Relaxed structures: HfTi2Ga4

In HfTi2Ga4, every Ti atom was replaced by Sc, Mn, Zr or Nb. Each began in the structure of HfTi2Ga4, and the atoms and the lattice relaxed within its symmetry.

HfTi2Ga4 (Immm), relaxed in SG4 (VASP):
{"group": "Immm", "cell": {"a": 3.136, "b": 4.101, "c": 17.553}, "sites": [["Ga", "4i", 0, 0, 0.4298], ["Ga", "4j", 0, 0.5, 0.3479], ["Hf", "2a", 0, 0, 0], ["Ti", "4j", 0, 0.5, 0.1989]]}

HfMn2Ga4 (Immm), spin-polarized, unstable to distortion according to a learned potential, relaxed in r2SCAN (our DFT code) (doubtful):
{"group": "Immm", "cell": {"a": 2.989, "b": 4.105, "c": 18.178}, "sites": [["Ga", "4i", 0, 0, 0.4269], ["Ga", "4j", 0, 0.5, 0.3454], ["Hf", "2a", 0, 0, 0], ["Mn", "4j", 0, 0.5, 0.2042]]}

HfMn2Ga4 (Immm), spin-polarized, unstable to distortion according to a learned potential, relaxed in HSE06 (our DFT code) (doubtful):
{"group": "Immm", "cell": {"a": 3.031, "b": 4.163, "c": 18.591}, "sites": [["Ga", "4i", 0, 0, 0.4291], ["Ga", "4j", 0, 0.5, 0.3489], ["Hf", "2a", 0, 0, 0], ["Mn", "4j", 0, 0.5, 0.205]]}

HfZr2Ga4 (Immm), relaxed in r2SCAN (our DFT code):
{"group": "Immm", "cell": {"a": 3.808, "b": 3.895, "c": 17.418}, "sites": [["Ga", "4i", 0, 0, 0.4332], ["Ga", "4j", 0, 0.5, 0.35], ["Hf", "2a", 0, 0, 0], ["Zr", "4j", 0, 0.5, 0.1894]]}

HfZr2Ga4 (Immm), relaxed in HSE06 (our DFT code):
{"group": "Immm", "cell": {"a": 3.804, "b": 3.906, "c": 17.463}, "sites": [["Ga", "4i", 0, 0, 0.433], ["Ga", "4j", 0, 0.5, 0.3496], ["Hf", "2a", 0, 0, 0], ["Zr", "4j", 0, 0.5, 0.1898]]}

HfNb2Ga4 (Immm), relaxed in SG4 (VASP):
{"group": "Immm", "cell": {"a": 3.476, "b": 3.89, "c": 17.089}, "sites": [["Ga", "4i", 0, 0, 0.4315], ["Ga", "4j", 0, 0.5, 0.3486], ["Hf", "2a", 0, 0, 0], ["Nb", "4j", 0, 0.5, 0.1951]]}

HfNb2Ga4 (Immm), relaxed in r2SCAN (our DFT code):
{"group": "Immm", "cell": {"a": 3.526, "b": 3.894, "c": 17.132}, "sites": [["Ga", "4i", 0, 0, 0.4316], ["Ga", "4j", 0, 0.5, 0.3486], ["Hf", "2a", 0, 0, 0], ["Nb", "4j", 0, 0.5, 0.1946]]}

HfNb2Ga4 (Immm), relaxed in HSE06 (our DFT code):
{"group": "Immm", "cell": {"a": 3.509, "b": 3.912, "c": 17.159}, "sites": [["Ga", "4i", 0, 0, 0.4313], ["Ga", "4j", 0, 0.5, 0.3481], ["Hf", "2a", 0, 0, 0], ["Nb", "4j", 0, 0.5, 0.1952]]}

HfSc2Ga4 (Immm), held on the lattice of HfTi2Ga4, relaxed in PBEsol (our DFT code):
{"group": "Immm", "cell": {"a": 3.141, "b": 4.093, "c": 17.54}, "sites": [["Ga", "4i", 0, 0, 0.4322], ["Ga", "4j", 0, 0.5, 0.3543], ["Hf", "2a", 0, 0, 0], ["Sc", "4j", 0, 0.5, 0.1976]]}

HfSc2Ga4 (Immm), held on the lattice of HfTi2Ga4, relaxed in r2SCAN (our DFT code):
{"group": "Immm", "cell": {"a": 3.179, "b": 4.099, "c": 17.606}, "sites": [["Ga", "4i", 0, 0, 0.4324], ["Ga", "4j", 0, 0.5, 0.3544], ["Hf", "2a", 0, 0, 0], ["Sc", "4j", 0, 0.5, 0.1969]]}

HfSc2Ga4 (Immm), held on the lattice of HfTi2Ga4, relaxed in HSE06 (our DFT code):
{"group": "Immm", "cell": {"a": 3.136, "b": 4.146, "c": 17.709}, "sites": [["Ga", "4i", 0, 0, 0.4321], ["Ga", "4j", 0, 0.5, 0.3543], ["Hf", "2a", 0, 0, 0], ["Sc", "4j", 0, 0.5, 0.1975]]}
